Relaxed structures from a DFT study of CCO adsorbed on Rh(111) precovered with 7.9 O per nm²

They can include metastable forms and reference structures, such as a clean host or a free molecule. Learned potentials proposed many of the starting structures, and made any amorphous part.

A slab (C2O9Rh64), relaxed in rev-vdW-DF2 with the first 32 atoms held:
75
Lattice="10.7803 0 0 -5.3901 9.336 0 0 0 22.5" pbc="T T F"
Rh 0 1.556 6
Rh 2.695 1.556 6
Rh 5.39 1.556 6
Rh 8.085 1.556 6
Rh -1.347 3.89 6
Rh 1.347 3.89 6
Rh 4.043 3.89 6
Rh 6.738 3.89 6
Rh -2.695 6.224 6
Rh 0 6.224 6
Rh 2.695 6.224 6
Rh 5.39 6.224 6
Rh -4.043 8.558 6
Rh -1.348 8.558 6
Rh 1.348 8.558 6
Rh 4.043 8.558 6
Rh 1.347 0.778 8.2
Rh 4.043 0.778 8.2
Rh 6.738 0.778 8.2
Rh 9.433 0.778 8.2
Rh 0 3.112 8.2
Rh 2.695 3.112 8.2
Rh 5.39 3.112 8.2
Rh 8.085 3.112 8.2
Rh -1.347 5.446 8.2
Rh 1.347 5.446 8.2
Rh 4.043 5.446 8.2
Rh 6.738 5.446 8.2
Rh -2.695 7.78 8.2
Rh 0 7.78 8.2
Rh 2.695 7.78 8.2
Rh 5.39 7.78 8.2
Rh 5.383 0.001 10.345
Rh 8.082 4.669 10.321
Rh 1.347 2.329 10.393
Rh 4.051 2.323 10.385
Rh 6.747 2.347 10.385
Rh 9.43 2.333 10.363
Rh 0.016 4.664 10.404
Rh 2.706 4.665 10.353
Rh 5.389 4.666 10.376
Rh -1.339 6.991 10.383
Rh 1.353 7.011 10.352
Rh 4.039 7.001 10.401
Rh 6.742 6.99 10.385
Rh -5.384 9.334 10.351
Rh -2.696 9.328 10.391
Rh 2.697 9.32 10.398
Rh 5.418 1.56 12.539
Rh 2.677 1.521 12.633
Rh -0.037 1.598 12.557
Rh 8.068 1.584 12.647
Rh 4.065 3.838 12.641
Rh -1.361 3.893 12.563
Rh -2.668 6.18 12.552
Rh 0.003 6.2 12.626
Rh 2.671 6.243 12.592
Rh 5.328 6.184 12.641
Rh -1.401 8.537 12.644
Rh 1.323 3.853 12.678
Rh 6.755 3.914 12.706
Rh -4.06 8.508 12.675
Rh 4.027 8.544 12.697
Rh 1.347 8.57 12.718
O 6.66 0.872 13.879
O 9.484 0.864 13.864
O 2.706 3.06 13.89
O 5.341 4.649 13.915
O -2.572 4.705 13.883
O 1.387 5.455 13.859
O 5.381 7.711 13.913
O -0.062 7.75 13.873
C -2.725 9.328 13.938
C 2.685 0.014 15.277
O 2.702 0.036 16.433

A slab (C2O9Rh64), relaxed in rev-vdW-DF2 with the first 32 atoms held:
75
Lattice="10.7803 0 0 -5.3901 9.336 0 0 0 22.5" pbc="T T F"
Rh 0 1.556 6
Rh 2.695 1.556 6
Rh 5.39 1.556 6
Rh 8.085 1.556 6
Rh -1.347 3.89 6
Rh 1.347 3.89 6
Rh 4.043 3.89 6
Rh 6.738 3.89 6
Rh -2.695 6.224 6
Rh 0 6.224 6
Rh 2.695 6.224 6
Rh 5.39 6.224 6
Rh -4.043 8.558 6
Rh -1.348 8.558 6
Rh 1.348 8.558 6
Rh 4.043 8.558 6
Rh 1.347 0.778 8.2
Rh 4.043 0.778 8.2
Rh 6.738 0.778 8.2
Rh 9.433 0.778 8.2
Rh 0 3.112 8.2
Rh 2.695 3.112 8.2
Rh 5.39 3.112 8.2
Rh 8.085 3.112 8.2
Rh -1.347 5.446 8.2
Rh 1.347 5.446 8.2
Rh 4.043 5.446 8.2
Rh 6.738 5.446 8.2
Rh -2.695 7.78 8.2
Rh 0 7.78 8.2
Rh 2.695 7.78 8.2
Rh 5.39 7.78 8.2
Rh 0.001 0.003 10.344
Rh -2.689 4.673 10.332
Rh 2.702 4.674 10.34
Rh -0.012 9.33 10.346
Rh -1.345 2.329 10.353
Rh 1.346 2.332 10.392
Rh 4.047 2.322 10.371
Rh 6.74 2.338 10.385
Rh 0.013 4.664 10.398
Rh 5.389 4.664 10.396
Rh -4.041 7.004 10.35
Rh -1.349 6.988 10.391
Rh 1.352 7.012 10.366
Rh 4.038 6.999 10.407
Rh -2.699 9.33 10.387
Rh 2.692 9.331 10.412
Rh 2.688 1.537 12.64
Rh -0.013 1.57 12.564
Rh 5.379 1.568 12.559
Rh -1.329 3.906 12.584
Rh 4.046 3.854 12.581
Rh -2.719 6.195 12.575
Rh -0.065 6.168 12.649
Rh 2.671 6.217 12.601
Rh -1.431 8.527 12.642
Rh 1.314 3.847 12.664
Rh 6.692 3.903 12.655
Rh 5.308 6.162 12.67
Rh -4.08 8.543 12.653
Rh 1.304 8.546 12.68
Rh 3.984 8.514 12.67
Rh 8.063 1.549 12.763
O 6.579 0.8 13.885
O 9.54 0.783 13.859
O 2.755 3.106 13.873
O 8.144 3.21 13.851
O 1.373 5.449 13.858
O 6.757 5.474 13.864
O -0.087 7.731 13.865
O 5.338 7.727 13.877
C -2.749 9.334 13.932
C -2.761 9.328 15.272
O -2.774 9.321 16.428

A slab (C2O9Rh64), relaxed in rev-vdW-DF2 with the first 32 atoms held:
75
Lattice="10.7803 0 0 -5.3901 9.336 0 0 0 22.5" pbc="T T F"
Rh 0 1.556 6
Rh 2.695 1.556 6
Rh 5.39 1.556 6
Rh 8.085 1.556 6
Rh -1.347 3.89 6
Rh 1.347 3.89 6
Rh 4.043 3.89 6
Rh 6.738 3.89 6
Rh -2.695 6.224 6
Rh 0 6.224 6
Rh 2.695 6.224 6
Rh 5.39 6.224 6
Rh -4.043 8.558 6
Rh -1.348 8.558 6
Rh 1.348 8.558 6
Rh 4.043 8.558 6
Rh 1.347 0.778 8.2
Rh 4.043 0.778 8.2
Rh 6.738 0.778 8.2
Rh 9.433 0.778 8.2
Rh 0 3.112 8.2
Rh 2.695 3.112 8.2
Rh 5.39 3.112 8.2
Rh 8.085 3.112 8.2
Rh -1.347 5.446 8.2
Rh 1.347 5.446 8.2
Rh 4.043 5.446 8.2
Rh 6.738 5.446 8.2
Rh -2.695 7.78 8.2
Rh 0 7.78 8.2
Rh 2.695 7.78 8.2
Rh 5.39 7.78 8.2
Rh 5.385 0.006 10.347
Rh -2.696 4.668 10.312
Rh 2.707 4.663 10.338
Rh -1.345 6.997 10.347
Rh 0.009 0.002 10.366
Rh 1.35 2.327 10.363
Rh 4.044 2.335 10.433
Rh 6.749 2.345 10.391
Rh 9.431 2.329 10.376
Rh 0.026 4.658 10.4
Rh 5.393 4.666 10.376
Rh 1.357 7.009 10.354
Rh 4.05 7.003 10.387
Rh 6.739 6.994 10.375
Rh -2.694 9.329 10.402
Rh 2.699 9.322 10.394
Rh -1.347 3.925 12.55
Rh -2.673 6.191 12.543
Rh 0.005 6.214 12.524
Rh 2.69 6.235 12.54
Rh -0.031 1.621 12.628
Rh 5.405 1.56 12.554
Rh 8.061 1.551 12.635
Rh 1.307 3.927 12.641
Rh 5.382 6.197 12.632
Rh 2.715 1.538 12.681
Rh 4.046 3.844 12.691
Rh 6.783 3.876 12.708
Rh -4.028 8.502 12.682
Rh -1.322 8.499 12.656
Rh 1.374 8.509 12.732
Rh 4.046 8.536 12.706
O 2.648 4.799 13.845
O 6.646 0.841 13.881
O 9.438 0.822 13.878
O 1.329 2.367 13.874
O 5.396 4.634 13.888
O -2.563 4.723 13.869
O 0 7.627 13.9
O 5.401 7.711 13.918
C -2.642 9.282 13.921
C -2.66 9.313 15.262
O 2.704 0.002 16.418

A slab (C2O9Rh64), relaxed in rev-vdW-DF2 with the first 32 atoms held:
75
Lattice="10.7803 0 0 -5.3901 9.336 0 0 0 22.5" pbc="T T F"
Rh 0 1.556 6
Rh 2.695 1.556 6
Rh 5.39 1.556 6
Rh 8.085 1.556 6
Rh -1.347 3.89 6
Rh 1.347 3.89 6
Rh 4.043 3.89 6
Rh 6.738 3.89 6
Rh -2.695 6.224 6
Rh 0 6.224 6
Rh 2.695 6.224 6
Rh 5.39 6.224 6
Rh -4.043 8.558 6
Rh -1.348 8.558 6
Rh 1.348 8.558 6
Rh 4.043 8.558 6
Rh 1.347 0.778 8.2
Rh 4.043 0.778 8.2
Rh 6.738 0.778 8.2
Rh 9.433 0.778 8.2
Rh 0 3.112 8.2
Rh 2.695 3.112 8.2
Rh 5.39 3.112 8.2
Rh 8.085 3.112 8.2
Rh -1.347 5.446 8.2
Rh 1.347 5.446 8.2
Rh 4.043 5.446 8.2
Rh 6.738 5.446 8.2
Rh -2.695 7.78 8.2
Rh 0 7.78 8.2
Rh 2.695 7.78 8.2
Rh 5.39 7.78 8.2
Rh 0.011 0.007 10.349
Rh -2.694 4.667 10.34
Rh 2.704 4.667 10.338
Rh -0.013 9.324 10.335
Rh 2.68 0.001 10.373
Rh -1.348 2.341 10.39
Rh 1.346 2.335 10.403
Rh 4.049 2.322 10.371
Rh 6.741 2.336 10.381
Rh 0.007 4.649 10.393
Rh 5.389 4.662 10.395
Rh -4.031 6.998 10.374
Rh -1.347 6.984 10.392
Rh 1.344 7.004 10.371
Rh 4.048 6.999 10.389
Rh 2.706 9.335 10.386
Rh -1.367 8.55 12.54
Rh 5.388 1.522 12.551
Rh -0.002 1.595 12.585
Rh 4.053 3.856 12.581
Rh 5.295 6.186 12.639
Rh 0.026 6.295 12.645
Rh 2.685 6.26 12.555
Rh 1.291 8.547 12.562
Rh 4.028 8.53 12.649
Rh 2.697 1.543 12.668
Rh -1.314 3.91 12.7
Rh 1.36 3.874 12.689
Rh 6.668 3.871 12.656
Rh -2.702 6.226 12.656
Rh -4.033 8.556 12.673
Rh 8.054 1.505 12.758
O 6.661 5.443 13.847
O 6.566 0.674 13.884
O 9.545 0.776 13.86
O 2.788 3.115 13.897
O 8.051 3.133 13.86
O -1.312 5.525 13.873
O 1.429 5.531 13.862
O 5.36 7.737 13.872
C -2.623 9.291 13.917
C -2.537 9.233 15.252
O -2.455 9.181 16.406

A slab (C2O9Rh64), relaxed in rev-vdW-DF2 with the first 32 atoms held:
75
Lattice="10.7803 0 0 -5.3901 9.336 0 0 0 22.5" pbc="T T F"
Rh 0 1.556 6
Rh 2.695 1.556 6
Rh 5.39 1.556 6
Rh 8.085 1.556 6
Rh -1.347 3.89 6
Rh 1.347 3.89 6
Rh 4.043 3.89 6
Rh 6.738 3.89 6
Rh -2.695 6.224 6
Rh 0 6.224 6
Rh 2.695 6.224 6
Rh 5.39 6.224 6
Rh -4.043 8.558 6
Rh -1.348 8.558 6
Rh 1.348 8.558 6
Rh 4.043 8.558 6
Rh 1.347 0.778 8.2
Rh 4.043 0.778 8.2
Rh 6.738 0.778 8.2
Rh 9.433 0.778 8.2
Rh 0 3.112 8.2
Rh 2.695 3.112 8.2
Rh 5.39 3.112 8.2
Rh 8.085 3.112 8.2
Rh -1.347 5.446 8.2
Rh 1.347 5.446 8.2
Rh 4.043 5.446 8.2
Rh 6.738 5.446 8.2
Rh -2.695 7.78 8.2
Rh 0 7.78 8.2
Rh 2.695 7.78 8.2
Rh 5.39 7.78 8.2
Rh 4.045 2.333 10.339
Rh 1.348 7.014 10.34
Rh 6.733 6.997 10.34
Rh 0.005 0.002 10.403
Rh 2.688 0.005 10.396
Rh 8.091 0.005 10.375
Rh 1.352 2.325 10.358
Rh 6.729 2.326 10.374
Rh 9.424 2.324 10.354
Rh -2.69 4.669 10.386
Rh 0.004 4.664 10.383
Rh 2.694 4.661 10.383
Rh 5.392 4.671 10.402
Rh -1.341 7.014 10.365
Rh 4.036 7.006 10.36
Rh 0.01 9.333 10.419
Rh -0.013 6.23 12.547
Rh 0.026 1.562 12.591
Rh 8.062 1.566 12.643
Rh -1.349 3.942 12.645
Rh 1.324 3.917 12.614
Rh 6.746 3.998 12.64
Rh -2.683 6.221 12.57
Rh 2.669 6.225 12.555
Rh 5.345 6.252 12.587
Rh -1.338 8.538 12.637
Rh 2.677 1.542 12.715
Rh 5.372 1.577 12.671
Rh 4.037 3.991 12.662
Rh -4.067 8.559 12.689
Rh 1.353 8.559 12.708
Rh 4.031 8.617 12.653
O -0.009 3.082 13.845
O 5.41 3.205 13.848
O 8.091 0.062 13.93
O 4.068 0.733 13.884
O 2.675 3.198 13.854
O 8.08 3.167 13.861
C 1.302 6.891 13.883
O -2.672 7.68 13.867
O 5.326 7.721 13.889
C 1.346 6.813 15.219
O 1.381 6.731 16.374

A slab (O8Rh64), relaxed in rev-vdW-DF2 with the first 32 atoms held:
72
Lattice="10.7803 0 0 -5.3901 9.336 0 0 0 22.5" pbc="T T F"
Rh 0 1.556 6
Rh 2.695 1.556 6
Rh 5.39 1.556 6
Rh 8.085 1.556 6
Rh -1.347 3.89 6
Rh 1.347 3.89 6
Rh 4.043 3.89 6
Rh 6.738 3.89 6
Rh -2.695 6.224 6
Rh 0 6.224 6
Rh 2.695 6.224 6
Rh 5.39 6.224 6
Rh -4.043 8.558 6
Rh -1.348 8.558 6
Rh 1.348 8.558 6
Rh 4.043 8.558 6
Rh 1.347 0.778 8.2
Rh 4.043 0.778 8.2
Rh 6.738 0.778 8.2
Rh 9.433 0.778 8.2
Rh 0 3.112 8.2
Rh 2.695 3.112 8.2
Rh 5.39 3.112 8.2
Rh 8.085 3.112 8.2
Rh -1.347 5.446 8.2
Rh 1.347 5.446 8.2
Rh 4.043 5.446 8.2
Rh 6.738 5.446 8.2
Rh -2.695 7.78 8.2
Rh 0 7.78 8.2
Rh 2.695 7.78 8.2
Rh 5.39 7.78 8.2
Rh 0 0.003 10.333
Rh 5.384 -0.001 10.336
Rh -2.692 4.671 10.337
Rh 2.701 4.673 10.345
Rh -4.042 7.002 10.336
Rh 1.339 2.335 10.383
Rh 4.054 2.325 10.359
Rh 6.742 2.34 10.391
Rh 9.432 2.331 10.358
Rh 0.009 4.664 10.391
Rh 5.385 4.668 10.403
Rh -1.351 6.986 10.385
Rh 1.35 7.012 10.371
Rh 4.039 7.002 10.409
Rh -2.698 9.329 10.375
Rh 2.692 9.332 10.407
Rh 2.693 1.486 12.572
Rh 0.008 1.558 12.572
Rh 5.358 1.552 12.575
Rh 4.035 3.83 12.591
Rh -1.334 3.906 12.586
Rh -2.725 6.221 12.584
Rh 2.68 6.22 12.61
Rh -1.452 8.545 12.58
Rh -4.013 8.585 12.592
Rh 1.304 3.837 12.664
Rh 6.681 3.902 12.662
Rh -0.074 6.168 12.655
Rh 5.32 6.181 12.672
Rh 1.297 8.543 12.689
Rh 4.018 8.514 12.669
Rh 8.06 1.542 12.753
O 2.737 3.003 13.843
O 8.14 3.204 13.841
O -0.17 7.77 13.84
O 5.465 7.801 13.835
O 6.572 0.794 13.883
O 9.545 0.78 13.855
O 1.382 5.451 13.85
O 6.756 5.482 13.863
